Relaxed structures from a DFT study of these cases:
- an O vacancy with added N near the interface of amorphous HfO2 on amorphous In3GaZn2O8
- an O vacancy near the interface of amorphous HfO2 on amorphous In3GaZn2O8

They can include metastable forms and reference structures, such as a clean host or a free molecule. Learned potentials proposed many of the starting structures, and made any amorphous part.

A periodic cell (Ga10Hf40In30NO159Zn20, charge +1), relaxed in r2SCAN:
260
Lattice="11 0 0 0 11 0 0 0 26.6804" pbc="T T T"
In 1.738 9.287 0.231
O 4.389 5.798 0.326
N 4.963 10.983 0.646
Ga 0.788 4.096 0.719
O 3.455 8.255 0.725
In 9.652 1.783 0.95
O 10.429 5.423 0.884
O 6.415 10.524 0.939
Zn 4.975 1.882 1.101
O 0.36 7.81 1.134
Zn 6.803 7.266 1.348
O 7.028 5.268 1.382
O 8.724 7.478 1.675
In 9.814 9.315 1.8
O 0.537 2.615 1.902
O 0.76 10.217 1.925
O 1.885 5.077 1.954
In 1.869 0.982 2.059
In 3.623 6.501 2.088
In 4.644 9.504 2.134
O 9.083 0.209 2.398
Zn 5.86 4.121 2.359
In 8.861 5.266 2.357
Ga 0.716 6.482 2.419
Zn 7.146 0.463 2.494
O 3.519 2.209 2.478
O 6.318 2.284 2.612
O 5.369 7.619 2.731
O 9.109 3.161 2.754
O 3.058 10.488 3.141
Zn 2.99 3.85 3.325
O 2.107 7.372 3.279
O 4.58 5.045 3.428
O 10.47 5.947 3.648
O 5.742 10.662 3.645
In 1.518 9.251 3.813
Zn 4.28 0.961 3.888
O 10.295 9.088 3.933
Zn 7.707 2.535 4.011
In 10.955 3.382 4
O 0.621 1.272 4.25
O 7.854 5.612 4.238
In 9.885 0.114 4.529
In 5.737 6.578 4.658
In 9.191 7.382 4.671
O 1.804 3.989 4.791
O 7.244 8.111 4.838
O 7.966 0.722 4.918
In 6.607 9.927 5.417
O 3.464 1.377 5.534
O 9.746 3.679 5.637
O 7.015 3.118 5.726
O 3.809 6.923 5.673
O 1.828 9.269 5.85
Ga 8.044 4.68 5.892
In 1.502 1.147 6.242
In 2.581 5.276 6.249
O 6.292 5.546 6.374
O 4.721 9.709 6.404
O 10.629 0.035 6.518
O 9.841 7.94 6.553
Ga 3.349 8.452 6.594
Ga 4.217 0.422 6.944
Zn 5.463 3.589 6.911
In 7.607 1.447 6.982
Zn 0.265 9.156 7.012
O 7.499 10.369 7.23
O 5.548 1.564 7.427
O 3.8 4.256 7.526
O 8.793 5.317 7.475
O 0.975 5.554 7.474
In 10.555 3.987 7.677
O 2.684 0.297 7.918
O 0.832 2.268 7.915
Ga 9.112 7.059 7.958
O 9.07 2.337 8.086
Zn 6.321 6.077 8.192
O 2.857 8.069 8.326
In 10.289 0.579 8.573
O 6.313 4.084 8.807
O 7.505 7.572 8.754
O 0.472 9.76 8.871
Zn 1.442 6.721 8.996
In 7.011 9.688 9.12
O 10.392 7.031 9.288
Zn 2.105 1.943 9.361
Zn 5.41 1.317 9.453
In 2.609 9.797 9.542
In 4.295 4.46 9.592
O 4.96 10.384 9.598
O 7.282 1.208 9.699
O 9.037 10.035 9.747
In 8.004 3.373 9.761
O 10.037 4.248 9.804
O 5.258 6.425 9.839
O 3.966 2.438 9.882
O 2.626 5.651 10.243
Ga 10.491 8.801 10.274
O 10.425 1.209 10.522
O 2.296 0.46 10.746
O 1.315 8.021 10.72
Ga 9.792 5.913 10.788
In 6.996 7.067 11.018
In 3.739 7.207 11.097
O 1.645 2.968 11.193
O 7.994 5.262 11.166
O 6.629 9.094 11.184
In 8.522 0.576 11.26
O 9.154 7.665 11.342
In 10.598 3.04 11.596
O 3.524 9.163 11.607
Ga 5.134 10.131 11.576
O 8.485 2.699 11.771
Zn 0.753 0.389 11.858
In 3.549 1.921 11.933
O 4.055 4.082 12.075
In 2.022 4.795 12.118
O 10.794 9.699 12.089
O 5.426 0.897 12.225
O 10.861 5.247 12.185
O 5.375 6.772 12.539
In 1.338 8.356 12.799
Zn 8.053 4.222 12.906
O 8.061 10.704 13.047
In 9.123 8.803 13.113
O 10.807 1.514 13.157
O 2.575 6.597 13.2
Ga 4.982 5.106 13.254
O 2.601 0.993 13.57
O 5.201 9.86 13.672
O 6.396 4.101 13.79
O 10.705 7.515 13.889
O 1.226 3.934 13.963
Zn 5.866 8.052 13.979
O 7.715 7.69 14.06
Hf 6.361 0.424 14.215
Zn 3.378 10.37 14.336
O 9.198 4.608 14.414
Hf 10.979 5.601 14.385
Zn 9.775 0.72 14.679
Hf 1.179 2.036 14.689
O 2.237 8.773 14.691
O 4.317 5.294 14.994
O 5.202 1.937 15.084
Hf 3.147 6.987 15.342
O 8.081 0.427 15.404
O 0.481 10.948 15.382
Zn 8.295 6.708 15.554
O 10.427 2.428 15.663
O 4.904 7.975 15.67
Hf 5.82 3.898 15.761
O 1.498 5.918 15.839
O 2.469 2.376 16.219
O 5.848 10.762 16.167
O 10.008 5.959 16.265
O 3.116 10.722 16.292
O 7.485 2.804 16.373
Hf 9.255 3.868 16.425
O 6.962 5.446 16.375
Hf 1.366 9.739 16.657
Hf 4.344 1.207 16.833
O 7.658 7.945 17.037
Hf 5.83 8.938 17.189
Hf 7.805 0.923 17.32
O 4.652 3.42 17.341
O 2.531 7.825 17.302
O 10.819 8.292 17.376
O 0.159 4.114 17.585
Hf 0.662 6.421 17.656
O 9.505 10.683 17.663
Hf 2.042 3.32 17.901
O 9.261 2.079 18.237
O 8.637 4.641 18.22
O 5.95 1.28 18.3
Hf 7.089 6.021 18.337
Hf 9.055 8.806 18.324
O 5.322 7.388 18.419
O 4.507 9.899 18.524
O 7.241 10.032 18.499
O 1.306 10.657 18.481
O 3.374 1.878 18.668
O 2.214 5.184 18.718
O 0.912 2.135 19.114
Hf 10.505 0.561 19.222
O 5.989 4.824 19.347
Hf 3.605 8.141 19.321
Hf 5.241 3.007 19.419
Hf 10.076 3.669 19.413
O 10.708 5.862 19.501
O 8.378 7.176 19.465
O 1.495 7.711 19.73
O 9.999 9.468 20.029
Hf 5.928 10.721 20.015
Hf 2.525 0.662 20.076
O 6.846 2.447 20.464
Hf 1.555 5.77 20.631
O 4.54 1.049 20.72
O 9.847 1.934 20.689
O 8.759 4.494 20.735
O 3.64 6.602 20.661
O 2.759 9.693 20.724
O 5.156 9.07 20.925
O 0.661 0.174 21
O 0.513 3.985 21.036
O 4.29 3.694 21.127
Hf 9.337 6.339 21.113
Hf 0.741 9.066 21.176
O 7.422 10.721 21.304
O 2.321 1.911 21.71
Hf 7.502 3.479 21.949
O 0.138 6.969 21.884
O 8.054 7.605 22.028
Hf 0.335 2.141 22.059
Hf 4.417 5.487 22.195
O 6.432 5.204 22.347
O 2.285 5.624 22.538
Hf 8.29 9.525 22.516
Hf 4.168 2.149 22.636
Hf 3.958 9.135 22.564
O 2.003 8.559 22.819
O 10.294 9.383 22.789
O 4.238 0.032 23.112
O 8.878 5.398 23.084
O 6.216 2.359 23.211
O 8.97 2.602 23.211
O 4.849 7.365 23.266
O 4.066 4.049 23.625
O 0.622 0.679 23.725
Hf 7.241 6.61 23.738
O 0.49 3.249 23.8
Hf 1.384 6.871 23.799
O 7.237 8.71 24.098
O 8.633 10.873 24.165
Hf 9.778 4.197 24.473
Hf 7.604 1.73 24.608
O 3.227 1.841 24.559
Hf 10.535 10.267 24.663
O 10.947 5.916 24.898
O 3.767 9.2 24.859
O 6.15 0.264 24.974
O 5.763 5.784 24.97
O 2.839 6.32 25.048
O 0.565 8.508 25.247
Hf 4.146 0.126 25.255
Hf 1.216 1.907 25.268
O 8.044 3.577 25.36
O 8.378 6.416 25.46
Hf 3.858 4.362 25.585
Hf 4.532 7.407 25.59
Hf 7.351 9.873 25.845
O 10.946 0.533 26.211
O 10.6 3.124 26.175
Zn 6.762 4.67 26.248
O 2.165 3.55 26.281
Hf 10.024 7.103 26.308
O 9.279 9.2 26.295
O 8.142 1.02 26.446
O 5.263 3.245 26.475
O 6.198 8.246 26.469
O 2.466 0.336 26.57

A periodic cell (Ga10Hf40In30NO159Zn20, charge +2, net moment 1 μB), relaxed in r2SCAN:
260
Lattice="11 0 0 0 11 0 0 0 26.6804" pbc="T T T"
In 1.671 9.302 0.198
O 4.359 5.786 0.313
N 5.006 0.175 0.637
Ga 0.754 4.09 0.727
O 3.438 8.316 0.699
In 9.61 1.746 0.913
O 10.425 5.431 0.888
O 6.29 10.74 0.915
O 0.338 7.813 1.112
Zn 4.918 2.084 1.201
O 6.993 5.24 1.417
Zn 6.795 7.231 1.4
O 8.704 7.463 1.702
In 9.777 9.304 1.778
O 0.497 2.607 1.894
O 0.719 10.225 1.907
O 1.858 5.063 1.975
In 1.824 0.987 2.059
In 3.594 6.475 2.072
In 4.641 9.446 2.103
In 8.857 5.253 2.345
O 9.039 0.194 2.379
Ga 0.687 6.482 2.407
O 3.457 2.221 2.512
Zn 7.14 0.513 2.609
Zn 5.947 4.181 2.607
O 6.266 2.303 2.717
O 9.082 3.141 2.726
O 5.327 7.583 2.75
O 3.066 10.472 3.042
O 2.088 7.384 3.24
Zn 2.952 3.86 3.37
O 4.527 5.057 3.489
O 10.447 5.944 3.648
O 5.715 10.6 3.597
In 1.5 9.261 3.779
Zn 4.261 0.929 3.874
O 10.274 9.079 3.91
In 10.937 3.354 3.991
Zn 7.768 2.567 4.071
O 0.612 1.234 4.224
O 7.797 5.567 4.213
In 9.863 0.091 4.526
In 5.682 6.597 4.7
In 9.169 7.372 4.654
O 1.762 3.961 4.831
O 7.224 8.098 4.816
O 7.929 0.702 4.892
In 6.587 9.908 5.414
O 3.447 1.337 5.515
O 9.693 3.635 5.602
O 3.757 6.926 5.673
O 6.99 3.111 5.757
O 1.806 9.306 5.814
Ga 8.006 4.685 5.897
In 1.487 1.123 6.235
In 2.557 5.266 6.271
O 6.275 5.558 6.389
O 4.7 9.699 6.381
O 10.601 0.035 6.507
O 9.825 7.94 6.534
Ga 3.308 8.464 6.581
Ga 4.2 0.408 6.945
Zn 5.441 3.579 6.935
In 7.581 1.435 7.009
Zn 0.247 9.156 7
O 7.477 10.357 7.221
O 5.521 1.554 7.429
O 3.786 4.259 7.543
O 8.801 5.315 7.45
O 0.946 5.548 7.481
In 10.54 3.971 7.661
O 2.668 0.283 7.915
O 0.825 2.257 7.904
Ga 9.11 7.056 7.948
O 9.064 2.335 8.077
Zn 6.307 6.078 8.212
O 2.817 8.074 8.304
In 10.283 0.58 8.569
O 7.504 7.563 8.749
O 6.305 4.087 8.809
O 0.455 9.761 8.857
Zn 1.431 6.72 9.002
In 6.998 9.667 9.116
O 10.385 7.035 9.282
Zn 2.101 1.938 9.357
Zn 5.394 1.3 9.459
In 2.59 9.784 9.549
In 4.29 4.459 9.612
O 4.95 10.369 9.594
O 7.272 1.218 9.672
O 9.023 10.036 9.738
In 7.998 3.378 9.759
O 10.03 4.249 9.794
O 3.96 2.434 9.883
O 5.257 6.425 9.862
O 2.623 5.664 10.248
Ga 10.48 8.804 10.27
O 10.416 1.208 10.517
O 2.292 0.457 10.748
O 1.306 8.04 10.715
Ga 9.791 5.915 10.781
In 6.998 7.067 11.039
In 3.746 7.204 11.128
In 8.503 0.577 11.241
O 1.647 2.966 11.191
O 7.996 5.262 11.163
O 6.622 9.09 11.178
O 9.153 7.666 11.342
In 10.597 3.041 11.582
O 3.515 9.163 11.618
Ga 5.128 10.123 11.58
Zn 0.742 0.392 11.846
O 8.485 2.694 11.763
In 3.551 1.913 11.934
O 4.063 4.086 12.066
In 2.026 4.795 12.113
O 10.788 9.708 12.089
O 5.431 0.889 12.219
O 10.866 5.248 12.176
O 5.387 6.781 12.564
In 1.348 8.378 12.798
Zn 8.067 4.22 12.899
O 8.047 10.701 13.023
In 9.125 8.809 13.111
O 10.831 1.528 13.156
Ga 4.997 5.103 13.247
O 2.591 6.611 13.192
O 2.635 1.003 13.598
O 5.207 9.854 13.678
O 6.411 4.101 13.785
O 10.716 7.525 13.88
O 1.246 3.95 13.964
Zn 5.871 8.051 14.028
O 7.722 7.694 14.064
Hf 6.38 0.405 14.211
O 9.213 4.612 14.402
Hf 10.989 5.612 14.369
Zn 3.397 10.371 14.371
Zn 9.804 0.736 14.669
Hf 1.202 2.051 14.686
O 2.244 8.783 14.704
O 4.34 5.294 14.992
O 5.225 1.935 15.076
Hf 3.176 6.987 15.324
O 8.12 0.379 15.387
O 0.53 10.985 15.385
Zn 8.299 6.716 15.556
O 10.441 2.432 15.669
Hf 5.848 3.895 15.75
O 4.908 7.995 15.717
O 1.513 5.937 15.822
O 2.497 2.373 16.227
O 5.868 10.751 16.178
O 7.516 2.784 16.34
O 10.016 5.956 16.256
Hf 9.262 3.873 16.408
O 7.002 5.422 16.382
O 3.171 10.684 16.356
Hf 1.363 9.748 16.654
Hf 4.372 1.218 16.811
O 7.668 7.932 17.053
Hf 7.861 0.905 17.292
O 2.551 7.81 17.304
O 10.853 8.271 17.324
Hf 5.871 8.954 17.263
O 4.689 3.436 17.355
O 0.175 4.117 17.576
Hf 0.646 6.384 17.632
O 9.59 10.671 17.644
Hf 2.042 3.292 17.915
O 8.668 4.625 18.217
O 5.983 1.294 18.265
O 9.254 2.045 18.284
Hf 9.107 8.8 18.301
Hf 7.107 5.997 18.35
O 5.33 7.308 18.396
O 7.306 10.064 18.475
O 1.397 10.608 18.506
O 3.4 1.856 18.67
O 2.229 5.183 18.706
O 4.652 9.797 18.756
O 0.898 2.097 19.073
Hf 3.536 8.062 19.171
Hf 10.524 0.514 19.273
Hf 5.232 2.982 19.398
Hf 10.101 3.649 19.409
O 6.117 4.739 19.436
O 10.712 5.854 19.505
O 8.382 7.17 19.463
O 1.494 7.702 19.743
O 10.159 9.382 19.929
Hf 2.632 0.557 20.064
Hf 6.242 10.988 20.107
O 6.825 2.23 20.463
Hf 1.565 5.763 20.616
O 3.705 6.64 20.612
O 4.58 1.059 20.742
O 9.915 1.939 20.719
O 8.774 4.464 20.746
O 2.988 9.583 20.755
O 0.763 0.112 21.003
O 0.565 3.983 21.007
O 8.022 10.858 20.972
O 4.305 3.709 21.102
Hf 9.339 6.34 21.117
Hf 0.758 9.03 21.209
O 2.349 1.916 21.626
O 5.866 9.604 21.634
Hf 7.48 3.423 21.885
O 0.148 6.962 21.894
Hf 0.405 2.136 22.034
O 8.033 7.6 22.031
Hf 4.441 5.522 22.154
O 6.451 5.151 22.373
Hf 8.011 9.565 22.426
O 2.322 5.651 22.51
Hf 4.125 2.202 22.621
Hf 4.066 9.196 22.6
O 10.13 9.372 22.72
O 2.022 8.582 22.857
O 4.04 0.121 23.142
O 8.919 5.426 23.072
O 6.172 2.321 23.169
O 8.85 2.638 23.232
O 4.859 7.344 23.225
O 4.078 4.098 23.607
O 0.582 0.666 23.693
Hf 7.265 6.578 23.728
O 0.415 3.237 23.783
Hf 1.39 6.886 23.775
O 8.492 10.865 24.108
O 7.145 8.636 24.188
Hf 9.719 4.215 24.489
Hf 10.433 10.244 24.545
Hf 7.518 1.751 24.616
O 3.16 1.941 24.566
O 3.868 9.227 24.815
O 10.968 5.905 24.901
O 6.061 0.271 24.97
O 5.792 5.834 25.008
O 2.855 6.364 25.041
Hf 4.061 0.195 25.214
O 0.509 8.521 25.209
Hf 1.132 1.905 25.256
O 8.009 3.555 25.426
O 8.398 6.333 25.461
Hf 3.795 4.356 25.556
Hf 4.558 7.411 25.573
Hf 7.304 9.859 25.814
O 10.861 0.51 26.154
O 10.556 3.114 26.179
O 2.107 3.562 26.271
Zn 6.698 4.647 26.288
Hf 10.025 7.098 26.274
O 9.214 9.172 26.266
O 8.072 0.942 26.439
O 5.223 3.194 26.375
O 2.413 0.335 26.541
O 6.123 8.353 26.652

A periodic cell (Ga10Hf40In30NO159Zn20, charge +3), relaxed in r2SCAN:
260
Lattice="11 0 0 0 11 0 0 0 26.6804" pbc="T T T"
O 6.052 8.53 0.18
In 1.678 9.272 0.187
O 4.302 5.766 0.316
N 5.105 0.494 0.581
O 3.426 8.273 0.689
Ga 0.745 4.077 0.754
O 6.256 0.04 0.856
In 9.602 1.738 0.908
O 10.445 5.438 0.929
O 0.333 7.808 1.115
Zn 4.966 2.364 1.323
O 6.95 5.191 1.425
Zn 6.789 7.164 1.402
O 8.708 7.44 1.619
In 9.791 9.291 1.786
O 0.516 2.55 1.865
O 0.754 10.212 1.895
In 1.884 0.963 1.986
In 4.733 9.309 2.041
O 1.797 4.998 2.088
In 3.57 6.363 2.121
In 8.832 5.245 2.331
O 9.065 0.179 2.368
Ga 0.647 6.473 2.423
O 3.451 2.225 2.525
O 9.088 3.116 2.628
Zn 7.219 0.58 2.763
O 5.321 7.465 2.781
O 6.234 2.281 2.89
Zn 6.132 4.217 2.934
O 3.188 10.441 2.901
O 2.071 7.361 3.233
Zn 2.959 3.78 3.507
O 5.81 10.461 3.508
O 4.483 4.991 3.558
O 10.361 5.978 3.678
In 1.588 9.287 3.73
Zn 4.379 0.896 3.794
In 10.966 3.263 3.918
O 10.332 9.085 3.901
O 7.541 5.254 4.093
O 0.677 1.177 4.184
Zn 7.973 2.594 4.207
In 9.923 0.073 4.557
In 5.652 6.552 4.723
In 9.312 7.429 4.767
O 7.317 7.966 4.806
O 7.959 0.64 4.885
O 1.729 3.81 4.953
O 3.527 1.27 5.436
O 9.578 3.465 5.429
In 6.649 9.805 5.382
O 3.746 6.871 5.686
O 6.961 3.051 5.849
O 1.86 9.277 5.762
Ga 7.914 4.662 5.883
In 1.559 1.247 6.193
In 2.563 5.222 6.309
O 4.745 9.63 6.328
O 6.282 5.573 6.422
O 10.693 0.087 6.51
O 9.869 8.089 6.614
Ga 3.325 8.428 6.564
Ga 4.223 0.339 6.891
Zn 5.42 3.496 6.994
Zn 0.374 9.226 7.025
In 7.572 1.377 7.066
O 8.959 5.409 7.195
O 7.48 10.298 7.203
O 5.508 1.484 7.457
O 0.938 5.549 7.471
In 10.534 3.97 7.645
O 3.789 4.224 7.581
O 2.686 0.285 7.861
O 0.862 2.304 7.893
Ga 9.141 7.088 7.946
O 9.082 2.347 8.052
Zn 6.275 6.092 8.236
O 2.803 8.084 8.285
In 10.334 0.603 8.557
O 7.526 7.526 8.748
O 6.324 4.099 8.814
O 0.494 9.791 8.889
Zn 1.434 6.719 9.005
In 7.016 9.629 9.115
O 10.4 7.033 9.285
Zn 2.127 1.967 9.353
Zn 5.387 1.254 9.472
In 2.626 9.802 9.539
O 7.285 1.203 9.632
O 4.956 10.328 9.591
In 4.309 4.458 9.655
O 9.041 10.033 9.713
In 7.993 3.359 9.772
O 9.994 4.269 9.758
O 3.987 2.43 9.895
O 5.254 6.438 9.882
O 2.627 5.663 10.242
Ga 10.499 8.811 10.271
O 10.42 1.221 10.504
O 2.304 0.474 10.729
O 1.319 8.031 10.721
Ga 9.78 5.922 10.781
In 6.995 7.06 11.079
In 3.725 7.212 11.141
In 8.515 0.562 11.22
O 1.647 2.977 11.175
O 7.992 5.258 11.178
O 6.643 9.09 11.181
O 9.155 7.672 11.335
In 10.596 3.048 11.572
O 3.516 9.177 11.624
Ga 5.141 10.111 11.591
Zn 0.753 0.401 11.831
O 8.482 2.681 11.758
In 3.558 1.913 11.938
O 4.064 4.093 12.06
In 2.022 4.799 12.11
O 10.792 9.717 12.079
O 5.444 0.886 12.202
O 10.857 5.238 12.162
O 5.373 6.793 12.575
In 1.343 8.387 12.801
Zn 8.064 4.207 12.901
O 8.059 10.709 13.016
O 10.837 1.535 13.142
In 9.124 8.813 13.106
Ga 4.99 5.111 13.25
O 2.585 6.614 13.19
O 2.637 1.003 13.592
O 5.215 9.86 13.679
O 6.404 4.106 13.781
O 10.71 7.525 13.87
O 1.243 3.955 13.957
O 7.719 7.685 14.046
Zn 5.871 8.056 14.044
Hf 6.383 0.416 14.206
O 9.21 4.608 14.398
Hf 10.982 5.612 14.363
Zn 3.399 10.372 14.37
Zn 9.801 0.743 14.651
Hf 1.199 2.055 14.68
O 2.239 8.788 14.705
O 4.332 5.299 14.992
O 5.219 1.941 15.069
Hf 3.168 6.991 15.324
O 8.119 0.391 15.377
O 0.526 10.991 15.376
Zn 8.289 6.723 15.554
O 10.441 2.438 15.662
Hf 5.843 3.904 15.746
O 4.897 8.006 15.722
O 1.504 5.941 15.819
O 2.494 2.382 16.222
O 10.006 5.961 16.248
O 5.871 10.762 16.179
O 7.509 2.791 16.335
Hf 9.257 3.875 16.402
O 6.987 5.434 16.381
O 3.168 10.689 16.355
Hf 1.356 9.755 16.645
Hf 4.364 1.227 16.804
O 7.658 7.942 17.05
Hf 7.85 0.911 17.283
O 2.538 7.817 17.302
O 10.842 8.279 17.318
Hf 5.864 8.965 17.265
O 4.688 3.447 17.356
O 0.161 4.126 17.576
Hf 0.631 6.392 17.622
O 9.579 10.679 17.636
Hf 2.028 3.301 17.908
O 8.655 4.637 18.212
O 5.973 1.302 18.265
O 9.245 2.056 18.274
Hf 9.097 8.81 18.297
Hf 7.091 6.004 18.351
O 5.317 7.318 18.397
O 7.298 10.075 18.479
O 1.389 10.617 18.501
O 3.389 1.869 18.664
O 2.213 5.19 18.706
O 4.648 9.809 18.767
O 0.887 2.107 19.071
Hf 3.522 8.075 19.164
Hf 10.514 0.526 19.261
Hf 5.221 2.991 19.389
Hf 10.084 3.663 19.402
O 6.117 4.745 19.456
O 10.696 5.871 19.503
O 8.359 7.186 19.469
O 1.48 7.716 19.747
O 10.15 9.393 19.924
Hf 6.229 0.002 20.104
Hf 2.617 0.569 20.055
O 6.813 2.228 20.46
Hf 1.548 5.773 20.607
O 3.689 6.655 20.605
O 4.566 1.075 20.738
O 9.893 1.949 20.71
O 8.758 4.483 20.743
O 2.974 9.595 20.758
O 0.748 0.127 20.998
O 0.543 3.996 21.005
O 8.008 10.853 20.982
O 4.292 3.725 21.095
Hf 9.321 6.359 21.112
Hf 0.743 9.045 21.201
O 2.329 1.937 21.613
O 5.854 9.626 21.662
Hf 7.462 3.439 21.866
O 0.131 6.976 21.897
Hf 0.383 2.149 22.019
Hf 4.424 5.546 22.143
O 8.01 7.614 22.054
O 6.432 5.157 22.4
Hf 7.969 9.579 22.438
O 2.308 5.662 22.506
Hf 4.098 2.231 22.596
Hf 4.043 9.205 22.601
O 10.103 9.382 22.721
O 2.002 8.599 22.865
O 3.997 0.142 23.127
O 8.909 5.436 23.066
O 6.149 2.323 23.163
O 8.817 2.651 23.223
O 4.836 7.352 23.223
O 4.077 4.125 23.603
O 0.566 0.678 23.687
Hf 7.256 6.573 23.733
O 0.376 3.251 23.779
Hf 1.359 6.895 23.759
O 8.473 10.869 24.116
O 7.108 8.618 24.257
Hf 9.685 4.237 24.501
Hf 10.429 10.244 24.531
Hf 7.487 1.757 24.58
O 3.123 1.978 24.55
O 3.872 9.253 24.83
O 6.04 0.257 24.95
O 10.964 5.906 24.915
O 2.852 6.397 25.027
O 5.8 5.9 25.069
Hf 4.032 0.239 25.172
Hf 1.089 1.939 25.236
O 0.498 8.525 25.209
O 7.986 3.524 25.44
Hf 3.766 4.359 25.547
O 8.404 6.279 25.464
Hf 4.512 7.422 25.589
Hf 7.307 9.869 25.822
O 10.83 0.536 26.144
O 10.532 3.136 26.185
O 5.215 3.184 26.323
O 2.087 3.576 26.279
Zn 6.681 4.634 26.3
Hf 10.009 7.102 26.287
O 9.209 9.173 26.256
O 2.418 0.307 26.524
O 8.021 0.897 26.453
